Relaxed surfaces of Sm2TlTe (Fm-3m)

Miller indices refer to the conventional cell with roughly a = 7.7 Å. A slab's termination, or an adsorbate's site, needn't be the most stable one. Unless it was free, the lattice is the bulk crystal's, which may come from another functional.

A (111) slab (12 Sm, 6 Te and 6 Tl atoms), relaxed in r2SCAN with the first 10 atoms held:
24
Lattice="5.4468 0 0 0 9.4342 0 0 0 28.802" pbc="T T F"
Te 2.723 1.572 12.177
Te 0 6.289 12.177
Sm 0 0 13.289
Sm 2.723 4.717 13.289
Tl 0 3.145 14.401
Tl 2.723 7.862 14.401
Sm 2.723 1.572 15.513
Sm 0 6.289 15.513
Te 0 0 16.625
Te 2.723 4.717 16.625
Te 0 2.344 7.813
Sm 2.723 1.591 8.989
Sm 0 5.455 9.027
Tl 0 8.829 9.575
Tl 2.723 4.577 9.979
Sm 2.723 7.839 10.979
Sm 0 2.804 11.191
Sm 0 3.486 17.611
Sm 2.723 7.885 17.823
Tl 2.723 1.713 18.823
Tl 0 6.895 19.227
Sm 0 0.835 19.775
Sm 2.723 4.698 19.813
Te 0 3.945 20.989

A (111) slab (6 Sm, 3 Te and 3 Tl atoms), relaxed in r2SCAN with the first 4 atoms held:
12
Lattice="5.4468 0 0 -2.7234 4.7171 0 0 0 27.6901" pbc="T T F"
Te 2.723 1.572 12.177
Sm 0 0 13.289
Tl 0 3.145 14.401
Sm 2.723 1.572 15.513
Te 0 3.145 7.422
Sm 2.723 1.572 8.234
Tl 0 0 9.815
Sm 0 3.145 10.741
Te 0 0 16.555
Sm 0 3.145 17.71
Tl 2.723 1.572 19.218
Sm 0 0 19.628

A (110) slab (12 Sm, 6 Te and 6 Tl atoms), relaxed in r2SCAN with the first 8 atoms held:
24
Lattice="5.4468 0 0 0 7.703 0 0 0 29.0771" pbc="T T F"
Tl 0 0 13.177
Sm 2.723 1.926 13.177
Te 0 3.851 13.177
Sm 2.723 5.777 13.177
Te 2.723 0 15.9
Sm 0 1.926 15.9
Tl 2.723 3.851 15.9
Sm 0 5.777 15.9
Tl 0 0 7.329
Te 0 3.851 7.463
Sm 2.723 1.902 7.807
Sm 2.723 5.801 7.807
Te 2.723 0 10.323
Tl 2.723 3.851 10.412
Sm 0 1.989 10.508
Sm 0 5.714 10.508
Sm 2.723 1.863 18.57
Sm 2.723 5.84 18.57
Tl 0 0 18.666
Te 0 3.851 18.754
Sm 0 1.95 21.27
Sm 0 5.753 21.27
Te 2.723 0 21.614
Tl 2.723 3.851 21.748

A (331) slab (28 Sm, 14 Te and 14 Tl atoms), relaxed in r2SCAN with the first 22 atoms held:
56
Lattice="5.4468 0 0 0 23.7422 0 0 0 27.8303" pbc="T T F"
Sm 2.723 10.622 11.706
Sm 0 22.493 11.706
Tl 0 8.747 12.148
Tl 2.723 20.618 12.148
Sm 2.723 6.873 12.59
Sm 0 18.744 12.59
Te 0 4.998 13.032
Te 2.723 16.869 13.032
Sm 2.723 3.124 13.473
Sm 0 14.995 13.473
Tl 0 1.25 13.915
Tl 2.723 13.121 13.915
Sm 0 11.246 14.357
Sm 2.723 23.117 14.357
Te 2.723 9.372 14.799
Te 0 21.243 14.799
Sm 0 7.498 15.241
Sm 2.723 19.369 15.241
Tl 2.723 5.623 15.682
Tl 0 17.494 15.682
Sm 0 3.749 16.124
Sm 2.723 15.62 16.124
Te 0 1.583 7.423
Sm 2.723 0.475 8.246
Sm 0 12.627 8.286
Tl 0 22.313 8.398
Tl 2.723 11.064 8.455
Sm 0 9.135 9.15
Sm 2.723 20.626 9.128
Te 2.723 7.077 9.223
Te 0 18.764 9.218
Tl 0 15.425 9.947
Tl 2.723 3.759 9.967
Sm 0 5.637 10.07
Sm 2.723 17.259 10.075
Sm 0 2.148 10.573
Sm 2.723 13.924 10.831
Te 2.723 0.599 11.272
Te 0 12.236 11.271
Te 2.723 1.9 16.558
Te 0 14.006 16.559
Sm 2.723 12.317 17
Sm 0 0.352 17.258
Sm 2.723 8.983 17.755
Sm 0 20.605 17.761
Tl 0 10.816 17.884
Tl 2.723 22.483 17.864
Te 0 7.478 18.612
Te 2.723 19.165 18.608
Sm 2.723 5.615 18.702
Sm 0 17.106 18.68
Tl 0 3.928 19.432
Tl 2.723 15.178 19.375
Sm 0 13.615 19.544
Sm 2.723 2.025 19.585
Te 0 0.916 20.408

A (321) slab (20 Sm, 10 Te and 10 Tl atoms), relaxed in r2SCAN with the first 16 atoms held:
40
Lattice="9.4342 0 0 3.1447 11.7665 0 0 0 24.7242" pbc="T T F"
Sm 1.572 2.101 10.818
Tl 9.434 5.043 10.818
Sm 7.862 7.984 10.818
Te 6.289 10.926 10.818
Te 7.862 1.681 11.847
Sm 6.289 4.623 11.847
Tl 4.717 7.564 11.847
Sm 3.145 10.506 11.847
Sm 4.717 1.261 12.877
Te 3.145 4.202 12.877
Sm 11.007 7.144 12.877
Tl 9.434 10.086 12.877
Tl 1.572 0.84 13.906
Sm 9.434 3.782 13.906
Te 7.862 6.724 13.906
Sm 6.289 9.665 13.906
Te 1.144 3.492 7.411
Sm 2.572 0.683 7.77
Tl 7.192 9.578 7.87
Sm 8.728 5.965 8.015
Te 5.841 5.101 8.492
Tl 3.084 11.351 8.742
Sm 7.92 2.38 8.885
Sm 4.488 8.287 8.883
Te 10.88 7.822 9.16
Tl 4.718 2.053 9.59
Sm 9.588 10.753 9.582
Sm 2.982 4.979 9.791
Sm 8.025 0.905 14.934
Tl 6.289 3.83 15.134
Sm 4.563 6.896 15.142
Te 3.271 9.828 15.564
Sm 3.086 3.503 15.839
Sm 9.663 9.363 15.841
Tl 11.068 6.298 15.983
Te 5.165 0.782 16.232
Sm 5.423 11.685 16.709
Tl 6.959 8.072 16.854
Sm 8.435 5.201 16.955
Te 9.863 2.391 17.313
